Relaxed structures from a DFT study of an adlayer of CHC on Si-terminated tetragonal MoSi2(112)

They can include metastable forms and reference structures, such as a clean host or a free molecule. Learned potentials proposed many of the starting structures, and made any amorphous part.

A slab (C24H12Mo24Si60), relaxed in rev-vdW-DF2 with the first 48 atoms held:
120
Lattice="12.8556 0 0 -3.222 9.6417 0 0 0 27.5" pbc="T T F"
Si 3.178 3.18 6
Si 9.606 3.18 6
Si -0.039 6.394 6
Si 6.389 6.394 6
Si 3.172 9.608 6
Si 9.6 9.608 6
Si 5.609 2.397 6.673
Si 12.036 2.397 6.673
Si 2.392 5.611 6.673
Si 8.82 5.611 6.673
Si -0.825 8.825 6.673
Si 5.603 8.825 6.673
Mo 1.581 1.583 7.321
Mo 8.009 1.583 7.321
Mo 4.793 4.797 7.321
Mo 11.22 4.797 7.321
Mo 1.576 8.011 7.321
Mo 8.004 8.011 7.321
Si 3.982 0.769 7.968
Si 10.41 0.769 7.968
Si 0.765 3.983 7.968
Si 7.193 3.983 7.968
Si 3.977 7.197 7.968
Si 10.404 7.197 7.968
Si 3.196 3.199 8.641
Si 9.624 3.199 8.641
Si -0.02 6.413 8.641
Si 6.407 6.413 8.641
Si 3.191 9.627 8.641
Si 9.619 9.627 8.641
Mo 5.597 2.385 9.289
Mo 12.024 2.385 9.289
Mo 2.38 5.599 9.289
Mo 8.808 5.599 9.289
Mo -0.836 8.813 9.289
Mo 5.591 8.813 9.289
Si 1.57 1.571 9.937
Si 7.997 1.571 9.937
Si 4.781 4.785 9.937
Si 11.209 4.785 9.937
Si 1.564 7.999 9.937
Si 7.992 7.999 9.937
Si 4 0.787 10.609
Si 10.428 0.787 10.609
Si 0.784 4.001 10.609
Si 7.212 4.001 10.609
Si 3.995 7.215 10.609
Si 10.423 7.215 10.609
Mo 3.167 9.602 11.241
Mo 3.198 3.189 11.25
Mo 9.601 3.212 11.28
Mo -0.021 6.424 11.275
Mo -3.21 9.611 11.348
Mo 6.425 6.399 11.351
Si 5.577 2.389 11.925
Si 12.024 2.367 11.986
Si 8.827 5.568 12.034
Si 5.542 8.806 11.961
Si 2.362 5.561 12.06
Si -0.803 8.834 12.06
Si 4.791 4.782 12.382
Si 8.019 8.016 12.435
Si 7.997 1.501 12.453
Si 1.662 1.646 12.619
Si 11.229 4.81 12.562
Si 1.63 8.056 12.602
Mo 10.403 0.746 13.081
Mo 4.077 0.812 13.223
Mo 7.263 3.875 13.241
Mo 0.725 4.003 13.19
Mo 4.073 7.116 13.205
Mo 10.397 7.234 13.247
Si 9.638 2.998 13.808
Si -0.216 6.311 13.761
Si 6.336 0.04 13.966
Si 12.672 0.073 13.982
C 5.2 4.979 14.153
Si 6.481 6.352 14.186
C 7.903 8.594 14.211
C 7.494 1.611 14.341
Si 3.161 3.017 14.594
C 8.896 1.289 14.897
Si 2.398 6.071 14.969
C -2.194 8.777 15.009
C 4.706 4.006 15.115
C 7.708 5.308 15.129
C 0.832 6.998 15.116
C 3.978 8.48 15.081
Si -0.465 9.397 15.145
Si -0.492 2.595 15.187
Si 6.127 2.707 15.219
C 10.759 3.588 15.187
C 1.97 4.27 15.168
C 7.01 8.014 15.214
Si 9.463 5.97 15.267
C 3.475 1.409 15.44
C 4.919 1.25 15.494
C 0.63 4.055 15.533
C 3.764 7.151 15.546
C 7.494 3.999 15.614
C -2.456 7.521 15.628
Si 5.609 9.194 15.633
H 9.18 1.87 15.8
C 0.639 8.099 15.88
C 10.518 4.635 16.006
H 0.1 4.903 15.991
H 5.295 0.406 16.089
H 8.362 3.572 16.137
H 4.474 4.382 16.133
H 4.58 6.708 16.142
H 7.497 7.629 16.133
H -1.587 7.147 16.198
C 12.35 1.453 16.625
H 1.322 8.289 16.723
H 11.13 4.8 16.907
C 5.519 9.37 17.467
C 12.219 0.676 17.556
H 8.88 9.631 18.37
C 5.4 9.52 18.67
H 8.52 0.011 19.729

A slab (C24H12Mo24Si60), relaxed in rev-vdW-DF2 with the first 48 atoms held:
120
Lattice="12.8556 0 0 -3.222 9.6417 0 0 0 27.5" pbc="T T F"
Si 3.178 3.18 6
Si 9.606 3.18 6
Si -0.039 6.394 6
Si 6.389 6.394 6
Si 3.172 9.608 6
Si 9.6 9.608 6
Si 5.609 2.397 6.673
Si 12.036 2.397 6.673
Si 2.392 5.611 6.673
Si 8.82 5.611 6.673
Si -0.825 8.825 6.673
Si 5.603 8.825 6.673
Mo 1.581 1.583 7.321
Mo 8.009 1.583 7.321
Mo 4.793 4.797 7.321
Mo 11.22 4.797 7.321
Mo 1.576 8.011 7.321
Mo 8.004 8.011 7.321
Si 3.982 0.769 7.968
Si 10.41 0.769 7.968
Si 0.765 3.983 7.968
Si 7.193 3.983 7.968
Si 3.977 7.197 7.968
Si 10.404 7.197 7.968
Si 3.196 3.199 8.641
Si 9.624 3.199 8.641
Si -0.02 6.413 8.641
Si 6.407 6.413 8.641
Si 3.191 9.627 8.641
Si 9.619 9.627 8.641
Mo 5.597 2.385 9.289
Mo 12.024 2.385 9.289
Mo 2.38 5.599 9.289
Mo 8.808 5.599 9.289
Mo -0.836 8.813 9.289
Mo 5.591 8.813 9.289
Si 1.57 1.571 9.937
Si 7.997 1.571 9.937
Si 4.781 4.785 9.937
Si 11.209 4.785 9.937
Si 1.564 7.999 9.937
Si 7.992 7.999 9.937
Si 4 0.787 10.609
Si 10.428 0.787 10.609
Si 0.784 4.001 10.609
Si 7.212 4.001 10.609
Si 3.995 7.215 10.609
Si 10.423 7.215 10.609
Mo 3.175 3.176 11.235
Mo 9.624 3.198 11.296
Mo -0.013 6.418 11.302
Mo 6.43 6.403 11.32
Mo 3.175 9.619 11.277
Mo 9.625 9.611 11.419
Si 5.552 2.38 11.95
Si 12.037 2.344 11.986
Si 8.791 5.569 12.03
Si 5.557 8.828 11.974
Si 2.36 5.545 12.054
Si -0.826 8.838 12.103
Si 11.253 4.759 12.319
Si 7.993 1.566 12.431
Si 4.751 4.748 12.397
Si 8.022 8.048 12.536
Si 1.676 8.098 12.616
Si 1.659 1.687 12.652
Mo 10.361 0.792 13.134
Mo 7.256 3.942 13.18
Mo 10.491 7.037 13.231
Mo 4.05 7.11 13.165
Mo 4.051 0.806 13.279
Mo 0.689 4.07 13.254
Si 6.34 6.301 13.832
Si -0.053 6.464 13.794
Si 9.611 3.155 13.937
Si 6.43 0.108 13.965
C -1.32 5.061 14.122
Si 9.396 9.394 14.115
C 5.252 4.872 14.171
C 7.494 1.773 14.319
C 7.574 8.655 14.446
Si 3.301 2.944 14.686
C 8.904 1.588 14.896
Si 2.603 6.171 15.013
C 4.287 8.58 15.001
C 10.888 4.106 15.077
C 2.142 4.32 15.121
Si 8.866 6.231 15.051
C 7.338 7.293 15.062
C -2.175 8.471 15.094
C 12.382 1.252 15.156
C 4.849 3.932 15.205
C 0.989 7.023 15.225
Si -0.46 9.293 15.228
C 8.03 4.541 15.276
Si 5.977 9.4 15.293
Si 6.232 2.632 15.441
C 4.005 7.287 15.544
C 4.983 1.147 15.597
C 3.527 1.323 15.561
Si -0.542 3.022 15.604
C 0.838 4.196 15.614
C 10.344 7.215 15.663
H 9.08 2.043 15.896
H 10.359 4.537 15.946
H 0.421 5.134 16.027
C 0.681 8.06 16.032
H 5.338 0.259 16.141
H 4.837 6.812 16.085
H 6.912 7.26 16.086
H 4.642 4.364 16.209
H -1.711 6.709 16.224
C 7.463 3.847 16.302
C 12.257 1.452 16.488
H 1.285 8.25 16.932
C 6.321 9.317 17.107
H 12.321 0.821 17.377
H 7.567 4.104 17.365
C 6.453 9.276 18.317
H 6.576 9.242 19.381

A slab (C24H12Mo24Si60), relaxed in rev-vdW-DF2 with the first 48 atoms held:
120
Lattice="12.8556 0 0 -3.222 9.6417 0 0 0 27.5" pbc="T T F"
Si 3.178 3.18 6
Si 9.606 3.18 6
Si -0.039 6.394 6
Si 6.389 6.394 6
Si 3.172 9.608 6
Si 9.6 9.608 6
Si 5.609 2.397 6.673
Si 12.036 2.397 6.673
Si 2.392 5.611 6.673
Si 8.82 5.611 6.673
Si -0.825 8.825 6.673
Si 5.603 8.825 6.673
Mo 1.581 1.583 7.321
Mo 8.009 1.583 7.321
Mo 4.793 4.797 7.321
Mo 11.22 4.797 7.321
Mo 1.576 8.011 7.321
Mo 8.004 8.011 7.321
Si 3.982 0.769 7.968
Si 10.41 0.769 7.968
Si 0.765 3.983 7.968
Si 7.193 3.983 7.968
Si 3.977 7.197 7.968
Si 10.404 7.197 7.968
Si 3.196 3.199 8.641
Si 9.624 3.199 8.641
Si -0.02 6.413 8.641
Si 6.407 6.413 8.641
Si 3.191 9.627 8.641
Si 9.619 9.627 8.641
Mo 5.597 2.385 9.289
Mo 12.024 2.385 9.289
Mo 2.38 5.599 9.289
Mo 8.808 5.599 9.289
Mo -0.836 8.813 9.289
Mo 5.591 8.813 9.289
Si 1.57 1.571 9.937
Si 7.997 1.571 9.937
Si 4.781 4.785 9.937
Si 11.209 4.785 9.937
Si 1.564 7.999 9.937
Si 7.992 7.999 9.937
Si 4 0.787 10.609
Si 10.428 0.787 10.609
Si 0.784 4.001 10.609
Si 7.212 4.001 10.609
Si 3.995 7.215 10.609
Si 10.423 7.215 10.609
Mo 3.194 3.181 11.231
Mo 9.602 3.206 11.297
Mo -0.032 6.432 11.28
Mo 6.415 6.402 11.322
Mo -3.199 9.614 11.348
Mo 3.17 9.61 11.268
Si 5.575 2.386 11.949
Si 12.028 2.361 11.988
Si 2.354 5.556 12.035
Si 8.828 5.563 12.047
Si 5.548 8.809 11.983
Si -0.812 8.832 12.08
Si 8 1.533 12.447
Si 4.769 4.768 12.399
Si 8.027 8.025 12.377
Si 1.673 1.649 12.63
Si 11.233 4.801 12.57
Si 1.616 8.059 12.627
Mo 10.425 0.735 13.105
Mo 0.722 4.008 13.163
Mo 7.268 3.963 13.209
Mo 4.039 7.106 13.174
Mo 4.075 0.823 13.255
Mo 10.363 7.211 13.283
Si -0.229 6.297 13.777
Si 9.637 3.014 13.867
Si 12.702 0.045 14.02
Si 6.371 0.067 13.973
Si 6.389 6.413 13.96
C 5.267 4.955 14.17
C 8.027 8.459 14.164
C 7.556 1.666 14.36
Si 3.326 2.965 14.656
C 8.945 1.305 14.929
Si 2.431 6.045 14.941
C 2.06 4.213 15.07
C 0.85 6.946 15.129
C 7.076 7.823 15.129
C 4.039 8.474 15.055
C -2.163 8.739 15.057
Si -0.44 2.515 15.19
C 10.832 3.544 15.22
C 4.862 3.986 15.17
C 7.929 4.69 15.235
Si -0.417 9.366 15.202
Si 9.483 5.86 15.327
Si 6.281 2.664 15.422
C 3.578 1.365 15.533
C 0.725 3.974 15.465
C 3.794 7.151 15.526
C 5.027 1.195 15.571
Si 5.714 9.12 15.565
C -2.448 7.471 15.656
H 9.199 1.843 15.867
C 0.678 8.043 15.907
C 10.649 4.602 16.039
H 0.206 4.792 15.985
H 5.382 0.316 16.13
H 4.619 6.694 16.099
H 7.526 7.442 16.068
H 4.639 4.389 16.183
H -1.58 7.085 16.22
C 7.432 3.95 16.274
C -0.396 1.455 16.692
H 1.378 8.216 16.739
H -1.566 4.769 16.919
H 7.628 4.134 17.339
C 5.727 9.259 17.404
C 12.407 0.72 17.663
H 12.357 0.068 18.512
C 5.66 9.364 18.615
H 5.607 9.459 19.681

A slab (C30H15Mo24Si60), relaxed in rev-vdW-DF2 with the first 48 atoms held:
129
Lattice="12.8556 0 0 -3.222 9.6417 0 0 0 27.5" pbc="T T F"
Si 3.178 3.18 6
Si 9.606 3.18 6
Si -0.039 6.394 6
Si 6.389 6.394 6
Si 3.172 9.608 6
Si 9.6 9.608 6
Si 5.609 2.397 6.673
Si 12.036 2.397 6.673
Si 2.392 5.611 6.673
Si 8.82 5.611 6.673
Si -0.825 8.825 6.673
Si 5.603 8.825 6.673
Mo 1.581 1.583 7.321
Mo 8.009 1.583 7.321
Mo 4.793 4.797 7.321
Mo 11.22 4.797 7.321
Mo 1.576 8.011 7.321
Mo 8.004 8.011 7.321
Si 3.982 0.769 7.968
Si 10.41 0.769 7.968
Si 0.765 3.983 7.968
Si 7.193 3.983 7.968
Si 3.977 7.197 7.968
Si 10.404 7.197 7.968
Si 3.196 3.199 8.641
Si 9.624 3.199 8.641
Si -0.02 6.413 8.641
Si 6.407 6.413 8.641
Si 3.191 9.627 8.641
Si 9.619 9.627 8.641
Mo 5.597 2.385 9.289
Mo 12.024 2.385 9.289
Mo 2.38 5.599 9.289
Mo 8.808 5.599 9.289
Mo -0.836 8.813 9.289
Mo 5.591 8.813 9.289
Si 1.57 1.571 9.937
Si 7.997 1.571 9.937
Si 4.781 4.785 9.937
Si 11.209 4.785 9.937
Si 1.564 7.999 9.937
Si 7.992 7.999 9.937
Si 4 0.787 10.609
Si 10.428 0.787 10.609
Si 0.784 4.001 10.609
Si 7.212 4.001 10.609
Si 3.995 7.215 10.609
Si 10.423 7.215 10.609
Mo 3.213 3.205 11.317
Mo 9.592 3.2 11.291
Mo 6.417 6.402 11.329
Mo 3.177 9.613 11.27
Mo 9.627 9.624 11.307
Mo -0.05 6.417 11.448
Si 8.864 5.609 11.903
Si 5.552 8.804 11.948
Si 5.634 2.345 12.003
Si 12.023 2.381 11.98
Si -0.872 8.775 11.992
Si 2.359 5.595 12.059
Si 1.658 1.531 12.383
Si 4.795 4.821 12.383
Si 7.97 8.05 12.42
Si 1.634 8.029 12.511
Si -1.553 4.698 12.553
Si 7.908 1.379 12.838
Mo 3.986 0.837 13.134
Mo 10.473 0.764 13.113
Mo 0.94 3.835 13.168
Mo 4.037 7.178 13.169
Mo 7.186 4.13 13.283
Mo 10.216 7.33 13.284
Si 9.451 3.263 13.844
Si 12.695 0.083 13.96
Si 3.304 3.058 14.023
Si 6.377 6.423 14.028
C 1.956 1.749 14.211
C 4.99 5.145 14.196
Si -0.122 6.46 14.15
C 8.112 8.441 14.26
C 1.091 8.844 14.426
Si 2.949 9.061 14.37
C 8.691 0.751 14.523
C 10.853 4.438 14.45
Si 9 5.574 14.616
C 1.137 5.281 14.909
C -1.772 5.864 14.907
C 9.5 1.83 14.968
C 6.948 3.229 14.978
C 1.225 0.851 15.118
Si -0.823 3.163 15.133
C 4.078 4.431 15.159
C 7.109 7.828 15.199
C 0.223 8.041 15.246
Si 5.285 1.326 15.333
C 3.599 7.268 15.336
Si -1.538 8.659 15.305
C 0.688 4.09 15.508
Si 2.756 5.673 15.718
Si 5.726 8.999 15.793
H 9.967 1.818 15.958
C 6.53 2.561 16.014
H 4.594 3.999 16.034
H -1.78 6.025 15.999
H 0.891 1.247 16.087
H 7.541 7.361 16.105
H 1.377 3.541 16.174
H 0.652 7.67 16.194
C 4.334 7.877 16.302
C 8.716 5.312 16.417
C 4.285 0.942 16.823
C 11.834 2.385 16.775
C -2.365 8.275 16.899
H 6.801 2.606 17.07
C 9.321 0.087 17.447
H 4.226 7.599 17.363
C 2.52 5.539 17.541
C 8.481 5.003 17.571
C 3.576 0.767 17.8
C 11.943 1.96 17.911
C 9.867 8.111 17.932
C 9.283 0.427 18.616
H 2.935 0.585 18.639
H 8.285 4.731 18.589
C 2.367 5.505 18.748
H 9.296 7.938 18.822
H 12.014 1.546 18.895
H 9.274 0.754 19.636
H 2.223 5.467 19.809

A slab (C30H15Mo24Si60), relaxed in rev-vdW-DF2 with the first 48 atoms held:
129
Lattice="12.8556 0 0 -3.222 9.6417 0 0 0 27.5" pbc="T T F"
Si 3.178 3.18 6
Si 9.606 3.18 6
Si -0.039 6.394 6
Si 6.389 6.394 6
Si 3.172 9.608 6
Si 9.6 9.608 6
Si 5.609 2.397 6.673
Si 12.036 2.397 6.673
Si 2.392 5.611 6.673
Si 8.82 5.611 6.673
Si -0.825 8.825 6.673
Si 5.603 8.825 6.673
Mo 1.581 1.583 7.321
Mo 8.009 1.583 7.321
Mo 4.793 4.797 7.321
Mo 11.22 4.797 7.321
Mo 1.576 8.011 7.321
Mo 8.004 8.011 7.321
Si 3.982 0.769 7.968
Si 10.41 0.769 7.968
Si 0.765 3.983 7.968
Si 7.193 3.983 7.968
Si 3.977 7.197 7.968
Si 10.404 7.197 7.968
Si 3.196 3.199 8.641
Si 9.624 3.199 8.641
Si -0.02 6.413 8.641
Si 6.407 6.413 8.641
Si 3.191 9.627 8.641
Si 9.619 9.627 8.641
Mo 5.597 2.385 9.289
Mo 12.024 2.385 9.289
Mo 2.38 5.599 9.289
Mo 8.808 5.599 9.289
Mo -0.836 8.813 9.289
Mo 5.591 8.813 9.289
Si 1.57 1.571 9.937
Si 7.997 1.571 9.937
Si 4.781 4.785 9.937
Si 11.209 4.785 9.937
Si 1.564 7.999 9.937
Si 7.992 7.999 9.937
Si 4 0.787 10.609
Si 10.428 0.787 10.609
Si 0.784 4.001 10.609
Si 7.212 4.001 10.609
Si 3.995 7.215 10.609
Si 10.423 7.215 10.609
Mo 3.213 3.205 11.317
Mo 9.591 3.2 11.291
Mo 6.417 6.403 11.33
Mo 3.177 9.613 11.27
Mo 9.627 9.624 11.307
Mo -0.05 6.416 11.448
Si 8.864 5.609 11.903
Si 5.552 8.804 11.948
Si 5.634 2.346 12.002
Si 12.023 2.381 11.98
Si -0.873 8.775 11.992
Si 2.359 5.595 12.059
Si 1.659 1.53 12.383
Si 4.795 4.821 12.383
Si 7.97 8.05 12.42
Si 1.634 8.029 12.511
Si -1.553 4.698 12.553
Si 7.908 1.38 12.838
Mo 3.986 0.837 13.134
Mo 10.473 0.764 13.113
Mo 0.94 3.835 13.167
Mo 4.037 7.178 13.17
Mo 7.186 4.13 13.282
Mo 10.216 7.33 13.284
Si 9.451 3.264 13.844
Si 12.696 0.083 13.96
Si 3.304 3.057 14.024
Si 6.377 6.423 14.029
C 1.957 1.748 14.211
C 4.99 5.145 14.196
Si -0.123 6.459 14.151
C 8.112 8.441 14.261
C 10.854 4.437 14.45
C 1.092 8.844 14.425
Si 2.949 9.062 14.37
C 8.691 0.752 14.522
Si 9 5.574 14.616
C 1.137 5.28 14.909
C -1.772 5.864 14.908
C 9.5 1.83 14.968
C 6.948 3.229 14.978
C 1.225 0.85 15.118
Si -0.823 3.161 15.133
C 4.077 4.431 15.159
C 7.109 7.829 15.2
C 0.224 8.041 15.246
Si 5.286 1.327 15.333
C 3.599 7.268 15.336
Si -1.537 8.659 15.305
C 0.688 4.089 15.507
Si 2.756 5.673 15.718
Si 5.725 9 15.793
H 9.967 1.819 15.958
C 6.53 2.562 16.014
H 4.594 3.999 16.034
H -1.781 6.024 16
H 0.893 1.247 16.087
H 7.54 7.362 16.106
H 1.378 3.54 16.173
H 0.653 7.671 16.194
C 4.334 7.877 16.302
C 8.714 5.313 16.416
C 4.284 0.941 16.823
C 11.835 2.381 16.773
C -2.356 8.272 16.903
H 6.799 2.609 17.07
C 9.316 0.092 17.447
H 4.227 7.599 17.363
C 2.519 5.54 17.542
C 8.473 5.004 17.57
C 3.574 0.772 17.799
C 11.945 1.95 17.907
C 9.896 8.097 17.946
C 9.273 0.438 18.613
H 2.929 0.595 18.637
H 8.272 4.734 18.587
C 2.365 5.51 18.749
H 9.345 7.912 18.846
H 12.015 1.53 18.889
H 9.26 0.771 19.632
H 2.219 5.476 19.809

A slab (C30H15Mo24Si60), relaxed in rev-vdW-DF2 with the first 48 atoms held:
129
Lattice="12.8556 0 0 -3.222 9.6417 0 0 0 27.5" pbc="T T F"
Si 3.178 3.18 6
Si 9.606 3.18 6
Si -0.039 6.394 6
Si 6.389 6.394 6
Si 3.172 9.608 6
Si 9.6 9.608 6
Si 5.609 2.397 6.673
Si 12.036 2.397 6.673
Si 2.392 5.611 6.673
Si 8.82 5.611 6.673
Si -0.825 8.825 6.673
Si 5.603 8.825 6.673
Mo 1.581 1.583 7.321
Mo 8.009 1.583 7.321
Mo 4.793 4.797 7.321
Mo 11.22 4.797 7.321
Mo 1.576 8.011 7.321
Mo 8.004 8.011 7.321
Si 3.982 0.769 7.968
Si 10.41 0.769 7.968
Si 0.765 3.983 7.968
Si 7.193 3.983 7.968
Si 3.977 7.197 7.968
Si 10.404 7.197 7.968
Si 3.196 3.199 8.641
Si 9.624 3.199 8.641
Si -0.02 6.413 8.641
Si 6.407 6.413 8.641
Si 3.191 9.627 8.641
Si 9.619 9.627 8.641
Mo 5.597 2.385 9.289
Mo 12.024 2.385 9.289
Mo 2.38 5.599 9.289
Mo 8.808 5.599 9.289
Mo -0.836 8.813 9.289
Mo 5.591 8.813 9.289
Si 1.57 1.571 9.937
Si 7.997 1.571 9.937
Si 4.781 4.785 9.937
Si 11.209 4.785 9.937
Si 1.564 7.999 9.937
Si 7.992 7.999 9.937
Si 4 0.787 10.609
Si 10.428 0.787 10.609
Si 0.784 4.001 10.609
Si 7.212 4.001 10.609
Si 3.995 7.215 10.609
Si 10.423 7.215 10.609
Mo 6.398 6.402 11.184
Mo 3.224 3.205 11.33
Mo 9.56 3.193 11.32
Mo 3.179 9.624 11.308
Mo 9.615 9.601 11.312
Mo -0.039 6.403 11.442
Si 12.039 2.394 11.93
Si 8.81 5.636 11.919
Si 5.621 2.42 11.981
Si -0.876 8.77 11.994
Si 5.581 8.753 11.988
Si 2.371 5.536 12.097
Si 1.626 1.524 12.382
Si 4.825 4.937 12.436
Si 11.258 4.723 12.53
Si 1.668 7.963 12.484
Si 7.92 7.987 12.468
Si 7.941 1.532 12.676
Mo 3.996 0.841 13.107
Mo 10.515 0.828 13.117
Mo 0.896 3.817 13.164
Mo 4.021 7.225 13.24
Mo 10.264 7.281 13.276
Mo 7.172 4.185 13.359
Si 9.457 3.297 13.914
Si 3.254 3.054 13.995
Si 9.433 9.638 14.012
Si -0.06 6.418 14.136
Si 2.951 9.306 14.069
C 1.952 1.696 14.2
C 8.651 0.827 14.344
C 5.012 5.191 14.284
C 8.053 8.351 14.279
C 10.941 4.411 14.434
C 1.093 8.895 14.374
Si 9.024 5.611 14.7
C -1.707 5.827 14.889
Si 5.329 8.686 14.9
C 9.452 1.796 14.966
C 6.919 3.215 15.004
C 1.115 5.197 14.967
C 1.241 0.794 15.124
Si -0.841 3.033 15.12
C 4.031 4.376 15.142
Si 6.462 6.003 15.16
C 0.314 8.027 15.202
Si 5.231 1.337 15.345
C 7.039 7.859 15.264
Si -1.484 8.611 15.281
C 3.552 7.213 15.427
C 0.683 3.973 15.509
Si 2.741 5.604 15.795
H 9.861 1.649 15.965
C 6.507 2.522 16.028
H 4.523 3.907 16.011
H -1.681 5.995 15.978
H 0.947 1.187 16.107
H 0.778 7.683 16.145
H 1.377 3.429 16.174
C 4.166 8.103 16.249
H 7.325 8.012 16.323
C 9.054 5.134 16.484
C 4.282 0.873 16.838
C 11.739 2.239 16.758
C 6.12 5.633 16.931
C -2.263 8.187 16.893
H 6.764 2.592 17.087
H 4.104 8.113 17.345
C 9.166 4.627 17.586
C 2.42 5.419 17.602
C 3.61 0.654 17.832
C 11.71 1.714 17.858
C 10.018 7.93 17.936
C 5.758 5.508 18.086
H 9.244 4.19 18.561
H 2.997 0.432 18.682
H 11.678 1.243 18.819
C 2.124 5.394 18.783
H 9.498 7.659 18.832
H 5.423 5.382 19.095
H 1.86 5.36 19.821

A slab (C32H16Mo24Si60), relaxed in rev-vdW-DF2 with the first 48 atoms held:
132
Lattice="12.8556 0 0 -3.222 9.6417 0 0 0 27.5" pbc="T T F"
Si 3.178 3.18 6
Si 9.606 3.18 6
Si -0.039 6.394 6
Si 6.389 6.394 6
Si 3.172 9.608 6
Si 9.6 9.608 6
Si 5.609 2.397 6.673
Si 12.036 2.397 6.673
Si 2.392 5.611 6.673
Si 8.82 5.611 6.673
Si -0.825 8.825 6.673
Si 5.603 8.825 6.673
Mo 1.581 1.583 7.321
Mo 8.009 1.583 7.321
Mo 4.793 4.797 7.321
Mo 11.22 4.797 7.321
Mo 1.576 8.011 7.321
Mo 8.004 8.011 7.321
Si 3.982 0.769 7.968
Si 10.41 0.769 7.968
Si 0.765 3.983 7.968
Si 7.193 3.983 7.968
Si 3.977 7.197 7.968
Si 10.404 7.197 7.968
Si 3.196 3.199 8.641
Si 9.624 3.199 8.641
Si -0.02 6.413 8.641
Si 6.407 6.413 8.641
Si 3.191 9.627 8.641
Si 9.619 9.627 8.641
Mo 5.597 2.385 9.289
Mo 12.024 2.385 9.289
Mo 2.38 5.599 9.289
Mo 8.808 5.599 9.289
Mo -0.836 8.813 9.289
Mo 5.591 8.813 9.289
Si 1.57 1.571 9.937
Si 7.997 1.571 9.937
Si 4.781 4.785 9.937
Si 11.209 4.785 9.937
Si 1.564 7.999 9.937
Si 7.992 7.999 9.937
Si 4 0.787 10.609
Si 10.428 0.787 10.609
Si 0.784 4.001 10.609
Si 7.212 4.001 10.609
Si 3.995 7.215 10.609
Si 10.423 7.215 10.609
Mo -0.04 6.395 11.205
Mo 6.38 6.401 11.215
Mo 9.635 9.62 11.246
Mo 9.613 3.204 11.318
Mo 3.204 9.611 11.279
Mo 3.171 3.226 11.37
Si 8.797 5.595 11.944
Si -0.823 8.758 11.937
Si 5.649 8.773 11.887
Si 5.543 2.372 12.036
Si 11.991 2.4 12.023
Si 2.345 5.611 11.956
Si 1.552 1.643 12.544
Si 8.002 1.716 12.515
Si 1.586 7.983 12.546
Si 8.044 7.978 12.484
Si 4.819 4.816 12.592
Si 11.216 4.841 12.654
Mo 10.483 0.679 13.131
Mo 0.703 4.078 13.221
Mo 7.156 4.077 13.162
Mo -2.426 7.296 13.235
Mo 4.031 0.694 13.261
Mo 4.1 7.311 13.301
Si 6.702 0.067 13.74
Si 0.031 0.066 13.829
Si 3.065 3.359 13.968
Si 9.58 3.475 13.952
Si 6.512 6.352 13.979
Si -0.066 6.298 14.089
C 8.565 0.935 14.187
C 1.998 0.871 14.26
C 1.515 7.44 14.393
C 8.034 7.49 14.383
C 5.502 1.063 14.838
C 9.512 1.827 14.801
Si 5.541 8.795 14.838
C 7.417 8.785 14.805
C 2.867 1.783 14.905
C 8.464 4.619 14.941
Si -1.072 8.712 14.905
C 0.823 8.671 14.859
C 2.199 4.613 15.038
C 4.334 6.537 15.16
C 10.667 6.508 15.254
Si -0.261 2.921 15.387
C 7.49 3.729 15.501
Si 5.753 4.205 15.483
Si 2.562 6.369 15.525
Si 8.89 6.303 15.552
C 1.091 4.132 15.731
C 5.579 6.061 15.689
C -0.958 6.279 15.748
H 9.888 1.637 15.81
H 7.769 2.711 15.774
H 7.761 9.21 15.76
H 3.229 1.604 15.918
H 1.123 9.017 15.855
C 5.997 1.141 15.979
C -0.147 1.285 16.172
H 0.661 4.859 16.434
C 11.294 3.529 16.563
C 5.11 8.948 16.64
H 5.865 6.307 16.724
C 4.743 3.443 16.802
H -0.719 6.013 16.78
C -1.203 8.884 16.756
H 6.47 1.178 16.94
C 12.464 0.39 16.973
C 8.347 6.586 17.295
C 2.11 6.694 17.274
C 10.496 3.8 17.442
H 9.05 9.212 17.639
C 4.049 3.152 17.762
C -0.945 8.949 17.947
C 5.024 9.04 17.853
H 9.765 4.094 18.17
C 1.848 6.886 18.447
C 8.052 6.764 18.464
H 3.407 2.874 18.575
H 4.92 9.105 18.918
H -0.778 9.013 19.002
H 7.78 6.921 19.488
H 1.61 7.053 19.477
